Relaxed structures: LaMnNP

One point defect at a time was put into LaMnNP: P vacancy; La vacancy. The perfect cell has 32 atoms. Its lattice was held, and the atoms relaxed.

A neutral P vacancy in LaMnNP (P4/nmm), 32-atom cell, spin-polarized, relaxed in PBEsol:
{"group": "I4mm", "cell": {"a": 7.533, "c": 16.347}, "sites": [["La", "2a", 0, 0, 0.1666], ["La", "2a", 0, 0, 0.6688], ["La", "4b", 0, 0.5, 0.1672], ["La", "8c", 0.2418, 0.2418, 0.332], ["Mn", "8d", 0, 0.2453, 0.5025], ["Mn", "8d", 0, 0.2493, 0.9993], ["N", "2a", 0, 0, 0.3109], ["N", "2a", 0, 0, 0.8184], ["N", "4b", 0, 0.5, 0.3197], ["N", "8c", 0.2493, 0.2493, 0.1812], ["P", "2a", 0, 0, 0.9226], ["P", "4b", 0, 0.5, 0.4256], ["P", "8c", 0.2489, 0.2489, 0.0759]]}

A neutral P vacancy in LaMnNP (P4/nmm), 32-atom cell, spin-polarized, relaxed in r2SCAN (doubtful):
{"group": "I4mm", "cell": {"a": 7.572, "c": 16.718}, "sites": [["La", "2a", 0, 0, 0.1678], ["La", "2a", 0, 0, 0.6684], ["La", "4b", 0, 0.5, 0.1686], ["La", "8c", 0.2418, 0.2418, 0.3311], ["Mn", "8d", 0, 0.2496, 0.9998], ["Mn", "8d", 0, 0.2538, 0.5022], ["N", "2a", 0, 0, 0.3099], ["N", "2a", 0, 0, 0.819], ["N", "4b", 0, 0.5, 0.3177], ["N", "8c", 0.2494, 0.2494, 0.1819], ["P", "2a", 0, 0, 0.9214], ["P", "4b", 0, 0.5, 0.4212], ["P", "8c", 0.2491, 0.2491, 0.0785]]}

A neutral La vacancy in LaMnNP (P4/nmm), 32-atom cell, spin-polarized, relaxed in PBEsol:
{"group": "I4mm", "cell": {"a": 7.533, "c": 16.347}, "sites": [["La", "2a", 0, 0, 0.6659], ["La", "4b", 0, 0.5, 0.1681], ["La", "8c", 0.2453, 0.2453, 0.3292], ["Mn", "8d", 0, 0.2494, 0.9996], ["Mn", "8d", 0, 0.2517, 0.5007], ["N", "2a", 0, 0, 0.3248], ["N", "2a", 0, 0, 0.8188], ["N", "4b", 0, 0.5, 0.3182], ["N", "8c", 0.2394, 0.2394, 0.6808], ["P", "2a", 0, 0, 0.4275], ["P", "2a", 0, 0, 0.9232], ["P", "4b", 0, 0.5, 0.4239], ["P", "8c", 0.2468, 0.2468, 0.0778]]}

A neutral La vacancy in LaMnNP (P4/nmm), 32-atom cell, spin-polarized, relaxed in r2SCAN:
{"group": "I4mm", "cell": {"a": 7.572, "c": 16.718}, "sites": [["La", "2a", 0, 0, 0.6661], ["La", "4b", 0, 0.5, 0.1686], ["La", "8c", 0.2453, 0.2453, 0.3284], ["Mn", "8d", 0, 0.2504, 0.9999], ["Mn", "8d", 0, 0.2516, 0.5004], ["N", "2a", 0, 0, 0.3257], ["N", "2a", 0, 0, 0.8198], ["N", "4b", 0, 0.5, 0.3178], ["N", "8c", 0.2386, 0.2386, 0.6807], ["P", "2a", 0, 0, 0.4262], ["P", "2a", 0, 0, 0.9224], ["P", "4b", 0, 0.5, 0.4217], ["P", "8c", 0.2467, 0.2467, 0.0796]]}
